Relaxed structures from a DFT study of these cases:
- the reaction Hf(NMe2)4 → Hf(NMe2)3* + NMe2* (Hf(NMe2)4 = tetrakis(dimethylamido)hafnium) on hydroxylated monoclinic ZrO2(-111), with 4.5 bridging OH per nm²
- the reaction O-H* + Hf(NMe2)4 → O-Hf(NMe2)3* + HNMe2 (Hf(NMe2)4 = tetrakis(dimethylamido)hafnium) on hydroxylated monoclinic ZrO2(-111), with 4.5 bridging OH per nm²
- tetrakis(dimethylamido)hafnium adsorbed on hydroxylated monoclinic ZrO2(-111), with 4.5 bridging OH per nm²

They can include metastable forms and reference structures, such as a clean host or a free molecule. Learned potentials proposed many of the starting structures, and made any amorphous part.

A slab (C6H29HfN3O78Zr36), relaxed in r2SCAN+rVV10 with the first 45 atoms held:
153
Lattice="11.9703 0 0 -4.9808 11.1149 0 0 0 32.5" pbc="T T F"
H 0.136 2.003 6.001
H 6.455 5.707 6.001
H 0.808 9.414 6
H 7.439 2.71 6.131
H 1.79 6.416 6.131
H -3.862 10.115 6.135
O -0.314 2.757 6.399
O 6.005 6.461 6.4
O 0.357 10.167 6.4
O 7.946 3.331 6.665
O 2.297 7.037 6.664
O -3.355 10.739 6.665
O 10.665 0.424 7.316
O 5.014 4.129 7.315
O -0.636 7.834 7.316
O 4.15 0.677 7.63
O 8.146 0.699 7.563
Zr 9.684 2.355 7.648
O -1.501 4.382 7.631
O 2.496 4.404 7.561
Zr 4.033 6.059 7.648
O -3.154 8.109 7.562
O 4.819 8.087 7.63
Zr -1.617 9.764 7.648
Zr 3.741 2.632 8.046
Zr -1.91 6.337 8.046
Zr 4.411 10.042 8.046
Zr 6.226 0.108 8.101
Zr 0.575 3.813 8.1
Zr 6.894 7.518 8.101
O 1.75 2.014 8.175
O 8.07 5.719 8.178
O 2.42 9.424 8.178
Zr 0.501 0.4 8.405
Zr 6.821 4.106 8.405
Zr 1.17 7.811 8.405
O 5.89 2.14 8.743
O 0.24 5.845 8.743
O 6.559 9.55 8.743
O -0.659 2.231 9.026
O 5.661 5.936 9.027
O 0.01 9.641 9.027
O 8.57 3.07 9.241
O 2.919 6.775 9.241
O -2.731 10.48 9.24
O 3.803 3.017 9.991
O -1.852 6.738 9.975
O 4.476 10.426 9.985
O 6.68 0.21 10.309
O 1.035 3.888 10.311
O 7.347 7.611 10.32
O 0.249 0.319 10.547
O 6.557 4.02 10.548
O 0.901 7.717 10.54
Zr -0.097 5.733 10.835
Zr 6.235 9.446 10.846
Zr 5.56 2.037 10.855
O 4.243 0.467 11.002
O -1.407 4.161 10.987
O 4.919 7.875 11.034
Zr 0.384 9.749 11.147
Zr -0.281 2.34 11.168
Zr 6.037 6.047 11.189
Zr 8.618 3.559 11.256
Zr 2.972 7.264 11.268
Zr -2.675 10.968 11.272
O 9.744 1.73 11.416
O 4.094 5.433 11.44
O -1.549 9.134 11.439
Zr 8.424 0.169 11.57
Zr 2.78 3.855 11.578
Zr -2.882 7.569 11.574
O 2.444 9.297 11.817
O 1.789 1.871 11.9
O 8.098 5.586 11.864
O 7.297 1.996 12.113
O 1.66 5.68 12.072
O -3.993 9.417 12.113
O -1.183 6.522 12.409
O 5.214 10.302 12.439
O 4.544 2.896 12.469
O -0.207 2.857 13.187
O 6.102 6.485 13.234
O 0.446 10.31 13.187
O 8.976 3.659 13.386
O -2.277 11.07 13.429
O 3.369 7.383 13.451
O 8.107 0.043 13.66
O 2.467 3.783 13.693
O -3.193 7.479 13.688
O 0.865 7.582 13.883
Zr 1.546 1.785 14.037
Zr 7.86 5.473 14.01
Zr 2.133 9.197 13.954
Zr 2.052 5.822 14.248
O 0.271 0.195 14.261
Zr 7.744 2.07 14.333
O 6.565 3.878 14.279
Zr -1.063 6.98 14.336
Zr -3.513 9.514 14.333
Zr 4.576 3.306 14.416
Zr 5.26 10.696 14.368
O 9.842 1.536 14.747
Zr -1.356 3.554 14.761
O 0.173 5.227 14.826
O -1.433 8.928 14.823
O 6.489 8.926 14.817
Zr -0.603 10.927 14.827
O 5.827 1.492 14.87
Zr 5.035 7.264 14.881
O 4.068 5.3 15.024
O 3.336 1.781 15.132
O -2.32 5.462 15.102
O 3.94 9.187 15.166
O 6.815 6.238 15.734
O 1.261 9.808 15.734
O 0.386 2.587 15.76
O 8.647 3.135 16.022
O 2.243 7.062 16.053
O -2.655 10.543 16.053
H 0.89 3.209 16.295
H 8.19 3.888 16.414
H 7.289 6.738 16.405
H 1.875 0.181 16.45
H 2.633 6.49 16.725
Hf 2.747 9.049 17.018
H 5.577 11.035 17.118
N 4.654 7.617 17.221
H 6.102 9.164 17.23
H 9.703 1.424 17.457
H 3.724 5.725 17.645
H 0.28 7.292 17.629
N 3.564 10.8 17.726
C 9.81 0.382 17.774
H 7.396 1.461 17.888
C 5.763 8.341 17.852
C 4.483 6.409 18.037
H 6.63 7.68 18.022
H 5.412 5.821 18.059
C 7.517 0.488 18.383
H 1.566 11.092 18.361
C 0.575 7.514 18.657
N 1.732 8.384 18.68
H 10.249 0.372 18.785
H 5.487 8.736 18.84
H 4.211 6.655 19.072
H 0.769 6.556 19.167
H -0.286 7.977 19.163
H 7.761 0.673 19.44
C 2.11 8.697 20.043
H 2.994 9.34 20.061
H 2.345 7.787 20.617
H 1.303 9.216 20.583

A slab (H12O78Zr36), relaxed in r2SCAN+rVV10 with the first 45 atoms held:
126
Lattice="11.9703 0 0 -4.9808 11.1149 0 0 0 32.5" pbc="T T F"
H 0.136 2.003 6.001
H 6.455 5.707 6.001
H 0.808 9.414 6
H 7.439 2.711 6.131
H 1.79 6.416 6.131
H -3.862 10.115 6.135
O -0.314 2.757 6.399
O 6.005 6.461 6.4
O 0.357 10.167 6.4
O 7.946 3.331 6.665
O 2.297 7.037 6.664
O -3.355 10.739 6.665
O 10.665 0.424 7.316
O 5.014 4.129 7.315
O -0.636 7.834 7.316
O 4.149 0.677 7.63
O 8.146 0.699 7.563
Zr 9.684 2.355 7.648
O -1.501 4.382 7.631
O 2.496 4.404 7.561
Zr 4.033 6.059 7.648
O -3.155 8.109 7.562
O 4.819 8.087 7.63
Zr -1.617 9.764 7.648
Zr 3.741 2.632 8.046
Zr -1.91 6.337 8.046
Zr 4.411 10.042 8.046
Zr 6.226 0.108 8.101
Zr 0.575 3.813 8.1
Zr 6.894 7.518 8.101
O 1.751 2.014 8.175
O 8.07 5.719 8.178
O 2.42 9.424 8.178
Zr 0.501 0.4 8.405
Zr 6.821 4.106 8.405
Zr 1.17 7.811 8.405
O 5.89 2.14 8.743
O 0.24 5.845 8.743
O 6.559 9.55 8.743
O -0.659 2.231 9.026
O 5.661 5.936 9.027
O 0.01 9.641 9.027
O 8.57 3.07 9.241
O 2.919 6.775 9.241
O -2.731 10.48 9.241
O 3.796 3.014 9.986
O -1.854 6.715 9.989
O 4.466 10.421 9.99
O 6.686 0.194 10.317
O 1.035 3.902 10.318
O 7.355 7.605 10.319
O 0.241 0.314 10.546
O 6.561 4.019 10.547
O 0.913 7.726 10.545
Zr 5.562 2.029 10.843
Zr -0.088 5.735 10.843
Zr 6.232 9.441 10.846
O 4.245 0.465 11.011
O -1.404 4.169 11.02
O 4.916 7.874 11.017
Zr -0.284 2.339 11.171
Zr 6.037 6.044 11.17
Zr 0.387 9.751 11.17
Zr 8.619 3.553 11.264
Zr 2.969 7.264 11.264
Zr -2.682 10.966 11.262
O 9.742 1.724 11.417
O 4.089 5.434 11.418
O -1.559 9.136 11.419
Zr 8.425 0.158 11.588
Zr 2.773 3.867 11.584
Zr -2.876 7.57 11.587
O 1.776 1.874 11.885
O 8.1 5.577 11.886
O 2.445 9.284 11.89
O 7.302 1.991 12.112
O 1.648 5.705 12.119
O -3.998 9.404 12.114
O 4.537 2.888 12.432
O -1.099 6.596 12.44
O 5.211 10.293 12.444
O -0.228 2.831 13.197
O 6.094 6.531 13.195
O 0.449 10.243 13.191
O 8.988 3.652 13.399
O 3.328 7.37 13.402
O -2.301 11.068 13.397
O 8.096 0.044 13.694
O 2.439 3.754 13.685
O -3.202 7.454 13.688
Zr 1.523 1.781 14.025
Zr 7.844 5.478 14.025
Zr 2.197 9.203 14.033
O 0.275 0.173 14.263
Zr 7.76 2.075 14.341
O 6.589 3.876 14.279
Zr 2.124 5.791 14.333
O 0.948 7.586 14.343
Zr -3.526 9.491 14.335
Zr 4.595 3.258 14.369
Zr -1.051 6.952 14.379
Zr 5.276 10.667 14.384
O 5.821 1.475 14.802
O 9.842 1.51 14.792
Zr -1.354 3.532 14.79
O 4.188 5.219 14.774
Zr 4.976 7.245 14.79
O -1.46 8.908 14.824
Zr -0.675 10.974 14.779
O 0.193 5.188 14.861
O 6.525 8.9 14.875
O 3.314 1.778 15.124
O -2.328 5.462 15.116
O 4.005 9.162 15.109
O 0.389 2.56 15.766
O 6.713 6.266 15.765
O 1.018 9.983 15.772
O 8.656 3.133 16.033
O -2.635 10.555 16.033
O 3.067 6.834 16.052
H 0.9 3.184 16.292
H 7.222 6.893 16.29
H 0.688 9.218 16.257
H 1.895 0.194 16.429
H 8.202 3.882 16.435
H 2.676 7.608 16.471

A slab (C8H36HfN4O78Zr36), relaxed in r2SCAN+rVV10 with the first 45 atoms held:
163
Lattice="11.9703 0 0 -4.9808 11.1149 0 0 0 32.5" pbc="T T F"
H 0.136 2.003 6.001
H 6.455 5.707 6.001
H 0.808 9.414 6
H 7.439 2.711 6.131
H 1.79 6.416 6.131
H -3.862 10.115 6.135
O -0.314 2.757 6.399
O 6.005 6.461 6.4
O 0.357 10.167 6.4
O 7.946 3.331 6.665
O 2.297 7.037 6.664
O -3.355 10.739 6.665
O 10.665 0.424 7.316
O 5.014 4.129 7.315
O -0.636 7.834 7.316
O 4.149 0.677 7.63
O 8.146 0.699 7.563
Zr 9.684 2.355 7.648
O -1.501 4.382 7.631
O 2.496 4.404 7.561
Zr 4.033 6.059 7.648
O -3.155 8.109 7.562
O 4.819 8.087 7.63
Zr -1.617 9.764 7.648
Zr 3.741 2.632 8.046
Zr -1.91 6.337 8.046
Zr 4.411 10.042 8.046
Zr 6.226 0.108 8.101
Zr 0.575 3.813 8.1
Zr 6.894 7.518 8.101
O 1.751 2.014 8.175
O 8.07 5.719 8.178
O 2.42 9.424 8.178
Zr 0.501 0.4 8.405
Zr 6.821 4.106 8.405
Zr 1.17 7.811 8.405
O 5.89 2.14 8.743
O 0.24 5.845 8.743
O 6.559 9.55 8.743
O -0.659 2.231 9.026
O 5.661 5.936 9.027
O 0.01 9.641 9.027
O 8.57 3.07 9.241
O 2.919 6.775 9.241
O -2.731 10.48 9.241
O 3.804 3.015 10.004
O -1.839 6.744 9.986
O 4.467 10.476 9.977
O 6.686 0.212 10.317
O 1.051 3.897 10.315
O 7.348 7.586 10.311
O 0.249 0.331 10.538
O 6.57 4.02 10.549
O 0.914 7.726 10.544
Zr 5.552 2.034 10.879
Zr -0.085 5.732 10.85
Zr 6.188 9.469 10.898
O 4.236 0.462 11.004
O -1.413 4.183 10.971
O 4.905 7.874 10.994
Zr -0.256 2.336 11.119
Zr 0.409 9.762 11.125
Zr 6.047 6.046 11.152
Zr 2.971 7.263 11.246
Zr 8.623 3.569 11.253
Zr -2.684 10.946 11.262
O 4.093 5.431 11.415
O 9.765 1.771 11.467
O -1.525 9.131 11.465
Zr 8.48 0.16 11.613
Zr 2.814 3.848 11.622
Zr -2.885 7.572 11.57
O 1.811 1.86 11.888
O 8.109 5.588 11.889
O 2.449 9.314 11.865
O -4 9.393 12.042
O 7.308 2.001 12.136
O 1.661 5.684 12.107
O 4.57 2.872 12.522
O -1.132 6.546 12.465
O 5.154 10.305 12.458
O -0.125 3.001 13.085
O 0.52 10.406 13.141
O 6.109 6.522 13.166
O 8.942 3.709 13.438
O 3.34 7.39 13.354
O -2.344 11.012 13.433
O -3.177 7.488 13.703
O 8.133 0.121 13.782
O 2.46 3.762 13.761
Zr 1.554 1.751 14.008
Zr 7.828 5.519 14.036
Zr 2.244 9.204 14.001
O 0.198 0.268 14.112
O 0.898 7.644 14.102
Zr 7.801 2.105 14.307
Zr 2.117 5.844 14.283
Zr -3.63 9.502 14.34
O 6.59 3.89 14.43
Zr -1.07 7.045 14.384
Zr 4.546 3.341 14.546
Zr -1.187 3.679 14.591
O 6.395 8.919 14.628
Zr 5.249 10.787 14.641
O 4.18 5.317 14.737
Zr 4.979 7.332 14.713
Zr -0.604 10.905 14.668
O 9.825 1.815 14.877
O 0.204 5.308 14.88
O -1.492 9.029 14.916
O 3.327 1.643 15.077
O -2.319 5.461 15.12
O 3.952 9.156 15.078
O 5.839 1.518 15.157
O 0.414 2.652 15.68
O 6.757 6.436 15.717
O 1.071 9.873 15.663
O 2.891 6.886 16
H 0.948 3.253 16.21
H 7.268 7.065 16.238
O -3.523 10.103 16.254
H 2.43 7.631 16.403
O 7.898 2.316 16.491
H 1.329 10.339 16.476
H -4.374 10.494 16.537
N 5.531 10.809 16.791
H 8.739 2.076 16.897
N 4.542 3.442 17.028
H 5.613 8.712 17.005
H 3.553 0.324 17.144
H 10.673 1.758 17.133
H 2.731 2.35 17.22
H 6.099 4.873 17.226
H 4.47 5.544 17.244
Hf 6.045 1.953 17.293
H 2.558 4.127 17.266
H -0.888 9.767 17.409
C 3.19 3.274 17.569
C 5.083 4.7 17.578
C 5.436 9.611 17.601
C 10.546 0.83 17.688
C -0.868 10.782 17.826
N 5.465 0.154 18.058
H 4.447 9.502 18.078
H 9.635 0.891 18.319
H 8.475 3.79 18.341
H 11.389 0.774 18.397
H 6.189 9.605 18.405
H 1.313 9.407 18.635
H 3.197 3.278 18.668
H 5.085 4.676 18.675
H -1.463 10.766 18.75
C 1.2 10.436 19.007
N 6.867 2.638 19.056
H 2.194 10.845 19.198
C 7.969 3.548 19.277
H 7.624 4.498 19.716
H 8.712 3.128 19.973
H 0.665 10.376 19.965
H 5.312 1.741 20.166
C 6.17 2.402 20.309
H 5.798 3.342 20.747
H 6.828 1.939 21.06

A slab (C8H36HfN4O78Zr36), relaxed in r2SCAN+rVV10 with the first 45 atoms held:
163
Lattice="11.9703 0 0 -4.9808 11.1149 0 0 0 32.5" pbc="T T F"
H 0.136 2.003 6.001
H 6.455 5.707 6.001
H 0.808 9.414 6
H 7.439 2.71 6.131
H 1.79 6.416 6.131
H -3.862 10.115 6.135
O -0.314 2.757 6.399
O 6.005 6.461 6.4
O 0.357 10.167 6.4
O 7.946 3.331 6.665
O 2.297 7.037 6.664
O -3.355 10.739 6.665
O 10.665 0.424 7.316
O 5.014 4.129 7.315
O -0.636 7.834 7.316
O 4.15 0.677 7.63
O 8.146 0.699 7.563
Zr 9.684 2.355 7.648
O -1.501 4.382 7.631
O 2.496 4.404 7.561
Zr 4.033 6.059 7.648
O -3.154 8.109 7.562
O 4.819 8.087 7.63
Zr -1.617 9.764 7.648
Zr 3.741 2.632 8.046
Zr -1.91 6.337 8.046
Zr 4.411 10.042 8.046
Zr 6.226 0.108 8.101
Zr 0.575 3.813 8.1
Zr 6.894 7.518 8.101
O 1.75 2.014 8.175
O 8.07 5.719 8.178
O 2.42 9.424 8.178
Zr 0.501 0.4 8.405
Zr 6.821 4.106 8.405
Zr 1.17 7.811 8.405
O 5.89 2.14 8.743
O 0.24 5.845 8.743
O 6.559 9.55 8.743
O -0.659 2.231 9.026
O 5.661 5.936 9.027
O 0.01 9.641 9.027
O 8.57 3.07 9.241
O 2.919 6.775 9.241
O -2.731 10.48 9.241
O 3.786 2.994 10
O -1.846 6.712 9.994
O 4.464 10.441 9.985
O 6.671 0.192 10.314
O 1.048 3.897 10.321
O 7.346 7.583 10.311
O 0.25 0.318 10.535
O 6.566 4.021 10.543
O 0.918 7.724 10.549
Zr 5.547 2.037 10.877
Zr -0.084 5.73 10.857
Zr 6.203 9.454 10.875
O -1.403 4.184 11.03
O 4.24 0.453 11.086
Zr -0.255 2.334 11.109
O 4.915 7.882 11.055
Zr 0.405 9.751 11.147
Zr 6.049 6.032 11.159
Zr 2.97 7.251 11.246
Zr 8.612 3.55 11.27
Zr -2.687 10.923 11.267
O 9.76 1.763 11.416
O 4.08 5.435 11.385
O -1.558 9.124 11.419
Zr 8.455 0.188 11.588
Zr 2.815 3.849 11.631
Zr -2.883 7.557 11.577
O 1.803 1.832 11.898
O 8.112 5.565 11.9
O 2.478 9.303 11.863
O 7.303 1.988 12.089
O 1.652 5.694 12.133
O -4.022 9.374 12.074
O 4.575 2.925 12.484
O -1.077 6.621 12.476
O 5.244 10.418 12.458
O -0.154 2.875 13.104
O 6.074 6.43 13.172
O 0.46 10.161 13.181
O 3.277 7.365 13.381
O 8.94 3.653 13.463
O -2.446 10.965 13.478
O 8.134 0.08 13.714
O 2.434 3.739 13.743
O -3.196 7.434 13.681
Zr 1.517 1.744 14.016
Zr 2.209 9.194 13.981
Zr 7.802 5.466 14.055
Zr 2.122 5.806 14.331
Zr 7.776 2.039 14.41
Zr -1.087 6.996 14.419
Zr -3.665 9.378 14.38
Zr 4.555 3.284 14.531
O 6.614 3.839 14.475
O 0.927 7.647 14.465
O 6.306 8.88 14.493
Zr 5.217 10.721 14.501
O 0.268 0.167 14.595
Zr -1.213 3.625 14.602
O 4.181 5.261 14.727
Zr 4.955 7.269 14.731
Zr -0.711 10.9 14.703
O 5.714 1.397 14.767
O 0.175 5.242 14.76
O 9.871 1.728 14.88
O -1.539 8.984 14.942
O 3.265 1.668 15.049
O -2.331 5.433 15.133
O 3.938 9.157 15.083
O 0.421 2.68 15.702
O 6.753 6.474 15.706
O 1.253 10.188 15.762
O 3.058 6.817 16.06
H 7.33 7.167 16.089
H 0.119 1.896 16.175
H 0.986 9.452 16.325
O 7.712 1.694 16.4
H 2.592 7.57 16.436
O -3.785 8.908 16.386
H 7.315 9.107 16.744
H 9.067 0.28 16.939
N 4.941 3.194 16.921
H 2.423 1.176 16.993
Hf 5.908 1.257 16.989
H 2.815 3.054 16.977
N 4.982 10.899 17.03
H 6.919 3.962 17.137
N -0.88 10.991 17.089
H 5.64 5.155 17.321
H -1.11 8.88 17.341
H 4.047 9.045 17.338
H 10.697 1.711 17.38
C 3.635 3.529 17.513
C 5.917 4.121 17.535
H 3.484 4.614 17.468
H -2.922 10.624 17.472
C 2.778 0.328 17.566
H -0.068 0.402 17.599
C 10.86 0.7 17.748
C -0.623 9.734 17.827
C 4.764 9.691 17.835
H 5.704 9.143 17.954
H 0.444 9.532 17.97
H 2.809 0.623 18.624
H 3.573 3.226 18.569
H 5.947 3.98 18.624
H 8.428 1.731 18.713
H 10.66 0.702 18.825
H -1.027 9.805 18.841
H 4.402 9.94 18.839
N 6.438 1.137 18.978
C 7.742 1.469 19.518
H 4.501 0.711 19.689
H 8.169 0.632 20.094
C 5.511 0.882 20.062
H 7.683 2.326 20.206
H 5.803 0 20.654
H 5.468 1.733 20.758

A slab (C6H29HfN3O78Zr36), relaxed in r2SCAN+rVV10 with the first 45 atoms held:
153
Lattice="11.9703 0 0 -4.9808 11.1149 0 0 0 32.5" pbc="T T F"
H 0.136 2.003 6.001
H 6.455 5.707 6.001
H 0.808 9.414 6
H 7.439 2.71 6.131
H 1.79 6.416 6.131
H -3.862 10.115 6.135
O -0.314 2.757 6.399
O 6.005 6.461 6.4
O 0.357 10.167 6.4
O 7.946 3.331 6.665
O 2.297 7.037 6.664
O -3.355 10.739 6.665
O 10.665 0.424 7.316
O 5.014 4.129 7.315
O -0.636 7.834 7.316
O 4.15 0.677 7.63
O 8.146 0.699 7.563
Zr 9.684 2.355 7.648
O -1.501 4.382 7.631
O 2.496 4.404 7.561
Zr 4.033 6.059 7.648
O -3.154 8.109 7.562
O 4.819 8.087 7.63
Zr -1.617 9.764 7.648
Zr 3.741 2.632 8.046
Zr -1.91 6.337 8.046
Zr 4.411 10.042 8.046
Zr 6.226 0.108 8.101
Zr 0.575 3.813 8.1
Zr 6.894 7.518 8.101
O 1.75 2.014 8.175
O 8.07 5.719 8.178
O 2.42 9.424 8.178
Zr 0.501 0.4 8.405
Zr 6.821 4.106 8.405
Zr 1.17 7.811 8.405
O 5.89 2.14 8.743
O 0.24 5.845 8.743
O 6.559 9.55 8.743
O -0.659 2.231 9.026
O 5.661 5.936 9.027
O 0.01 9.641 9.027
O 8.57 3.07 9.241
O 2.919 6.775 9.241
O -2.731 10.48 9.24
O 3.791 3.007 9.978
O -1.864 6.692 9.994
O 4.47 10.427 9.995
O 6.688 0.183 10.315
O 1.02 3.902 10.308
O 7.356 7.594 10.338
O 0.243 0.315 10.546
O 6.57 4.021 10.541
O 0.914 7.727 10.544
Zr 5.566 2.023 10.838
Zr -0.094 5.734 10.84
Zr 6.214 9.455 10.884
O 4.251 0.468 11.042
O 4.918 7.875 11.027
O -1.405 4.166 11.078
Zr -0.272 2.335 11.167
Zr 6.041 6.036 11.162
Zr 0.395 9.747 11.16
Zr -2.68 10.957 11.248
Zr 8.616 3.529 11.288
Zr 2.97 7.265 11.253
O 9.751 1.73 11.436
O 4.081 5.447 11.385
O -1.573 9.128 11.385
Zr 8.457 0.148 11.609
Zr 2.776 3.879 11.562
Zr -2.879 7.564 11.594
O 1.791 1.876 11.858
O 8.103 5.536 11.926
O 2.464 9.292 11.893
O 7.296 1.982 12.088
O 1.641 5.699 12.106
O -3.995 9.407 12.129
O 4.565 2.984 12.395
O -1.091 6.616 12.44
O 5.235 10.314 12.483
O -0.217 2.782 13.206
O 6.084 6.48 13.191
O 0.413 10.13 13.176
O 3.317 7.331 13.381
O -2.33 11.065 13.387
O 8.907 3.59 13.546
O 8.157 0.072 13.725
O 2.442 3.747 13.665
O -3.234 7.438 13.689
Zr 1.531 1.758 13.996
Zr 2.162 9.185 14.014
Zr 7.816 5.466 14.054
Zr 4.547 3.238 14.349
Zr 2.153 5.792 14.319
Zr -3.552 9.477 14.323
O 0.26 0.174 14.35
O 5.658 1.415 14.441
Zr 7.629 2.001 14.38
Zr -1.052 6.977 14.373
O 0.95 7.584 14.358
Zr 5.268 10.666 14.539
O 6.58 3.845 14.579
Zr -1.233 3.64 14.804
O 4.176 5.214 14.791
Zr 4.965 7.256 14.765
O -1.481 8.905 14.763
O 6.485 8.873 14.791
Zr -0.702 10.946 14.76
O 0.21 5.199 14.854
O 3.967 9.129 15.036
O 9.831 1.658 15.093
O -2.32 5.462 15.067
O 3.286 1.784 15.152
O 0.523 2.597 15.724
O 1.096 10.114 15.736
O 6.657 6.305 15.782
O 3.037 6.829 16.047
O -2.572 10.541 16.019
H 1.598 10.851 16.129
H 1.076 3.213 16.213
H 6.355 5.519 16.253
H 2.002 0.213 16.397
O 7.547 1.542 16.404
H 2.572 7.583 16.427
H 0.064 0.797 17.05
H 8.121 4.177 16.959
N 5.286 10.751 16.968
Hf 9.279 1.541 17.198
N 10.143 3.548 17.167
H 7.306 10.18 17.312
H 9.223 5.46 17.441
H 3.658 9.492 17.438
H 5.239 8.691 17.478
C 6.623 11.015 17.513
C 9.002 4.397 17.57
C 4.706 9.628 17.704
H -0.249 4.833 17.801
H 0.059 3.1 18.033
C -0.712 3.871 18.065
H 11.576 0.034 18.605
H 8.735 4.21 18.618
H 4.773 9.797 18.787
H 6.813 1.124 18.889
H -1.061 3.949 19.102
N 8.873 1.405 19.219
C 7.528 1.162 19.714
H 10.821 1.677 19.977
H 7.466 0.21 20.264
C 9.803 1.477 20.324
H 7.206 1.955 20.406
H 9.828 0.54 20.902
H 9.534 2.279 21.03

A slab (C6H29HfN3O78Zr36), relaxed in r2SCAN+rVV10 with the first 45 atoms held:
153
Lattice="11.9703 0 0 -4.9808 11.1149 0 0 0 32.5" pbc="T T F"
H 0.136 2.003 6.001
H 6.455 5.707 6.001
H 0.808 9.414 6
H 7.439 2.71 6.131
H 1.79 6.416 6.131
H -3.862 10.115 6.135
O -0.314 2.757 6.399
O 6.005 6.461 6.4
O 0.357 10.167 6.4
O 7.946 3.331 6.665
O 2.297 7.037 6.664
O -3.355 10.739 6.665
O 10.665 0.424 7.316
O 5.014 4.129 7.315
O -0.636 7.834 7.316
O 4.15 0.677 7.63
O 8.146 0.699 7.563
Zr 9.684 2.355 7.648
O -1.501 4.382 7.631
O 2.496 4.404 7.561
Zr 4.033 6.059 7.648
O -3.154 8.109 7.562
O 4.819 8.087 7.63
Zr -1.617 9.764 7.648
Zr 3.741 2.632 8.046
Zr -1.91 6.337 8.046
Zr 4.411 10.042 8.046
Zr 6.226 0.108 8.101
Zr 0.575 3.813 8.1
Zr 6.894 7.518 8.101
O 1.75 2.014 8.175
O 8.07 5.719 8.178
O 2.42 9.424 8.178
Zr 0.501 0.4 8.405
Zr 6.821 4.106 8.405
Zr 1.17 7.811 8.405
O 5.89 2.14 8.743
O 0.24 5.845 8.743
O 6.559 9.55 8.743
O -0.659 2.231 9.026
O 5.661 5.936 9.027
O 0.01 9.641 9.027
O 8.57 3.07 9.241
O 2.919 6.775 9.241
O -2.731 10.48 9.24
O 3.791 3.007 9.978
O -1.864 6.692 9.994
O 4.47 10.427 9.995
O 6.688 0.183 10.315
O 1.02 3.902 10.308
O 7.356 7.594 10.338
O 0.243 0.315 10.546
O 6.57 4.021 10.541
O 0.914 7.727 10.544
Zr 5.566 2.024 10.839
Zr -0.094 5.734 10.84
Zr 6.214 9.455 10.884
O 4.251 0.468 11.043
O 4.918 7.875 11.027
O -1.405 4.166 11.079
Zr -0.272 2.335 11.166
Zr 6.041 6.036 11.162
Zr 0.395 9.747 11.16
Zr -2.68 10.956 11.248
Zr 8.616 3.529 11.287
Zr 2.97 7.265 11.253
O 9.751 1.731 11.436
O 4.082 5.447 11.385
O -1.573 9.128 11.385
Zr 8.458 0.149 11.609
Zr 2.776 3.879 11.562
Zr -2.879 7.564 11.594
O 1.791 1.876 11.858
O 8.103 5.536 11.927
O 2.464 9.292 11.893
O 7.296 1.982 12.088
O 1.641 5.699 12.106
O -3.995 9.407 12.128
O 4.565 2.984 12.396
O -1.091 6.615 12.44
O 5.235 10.314 12.483
O -0.217 2.782 13.205
O 6.084 6.479 13.192
O 0.414 10.13 13.176
O 3.317 7.331 13.381
O -2.33 11.065 13.387
O 8.907 3.59 13.547
O 8.157 0.072 13.725
O 2.442 3.747 13.665
O -3.234 7.438 13.689
Zr 1.531 1.758 13.995
Zr 2.162 9.185 14.015
Zr 7.815 5.466 14.054
O 0.26 0.174 14.35
Zr 4.547 3.239 14.349
Zr 2.152 5.792 14.319
Zr -3.553 9.477 14.324
O 5.658 1.414 14.44
Zr 7.629 2.001 14.381
Zr -1.053 6.978 14.373
O 0.95 7.584 14.358
Zr 5.268 10.667 14.54
O 6.58 3.844 14.581
Zr -1.233 3.641 14.802
O 4.175 5.214 14.791
Zr 4.965 7.257 14.765
O -1.481 8.905 14.765
O 6.485 8.872 14.791
Zr -0.703 10.946 14.76
O 0.209 5.199 14.853
O 3.967 9.129 15.036
O 9.832 1.659 15.093
O -2.32 5.462 15.067
O 3.286 1.783 15.152
O 0.523 2.598 15.723
O 1.096 10.114 15.737
O 6.656 6.305 15.783
O 3.036 6.829 16.048
O -2.575 10.541 16.019
H 1.599 10.851 16.128
H 1.076 3.213 16.213
H 6.354 5.519 16.253
H 1.998 0.213 16.396
O 7.549 1.538 16.404
H 2.571 7.584 16.426
H 0.057 0.811 17.046
H 8.119 4.169 16.963
N 5.287 10.752 16.964
Hf 9.281 1.543 17.197
N 10.144 3.55 17.168
H 7.307 10.202 17.337
H 9.217 5.459 17.435
H 3.667 9.484 17.435
H 5.253 8.695 17.481
C 6.617 11.034 17.518
C 9 4.396 17.57
C 4.713 9.629 17.703
H -0.241 4.847 17.761
H 0.064 3.12 18.036
C -0.704 3.894 18.052
H 11.555 0.07 18.608
H 8.738 4.214 18.62
H 4.777 9.802 18.785
H 6.86 0.941 18.878
H -1.047 3.999 19.088
N 8.888 1.39 19.219
C 7.565 1.039 19.706
H 10.809 1.797 19.984
H 7.577 0.085 20.257
C 9.806 1.532 20.327
H 7.173 1.803 20.395
H 9.891 0.602 20.912
H 9.48 2.318 21.027
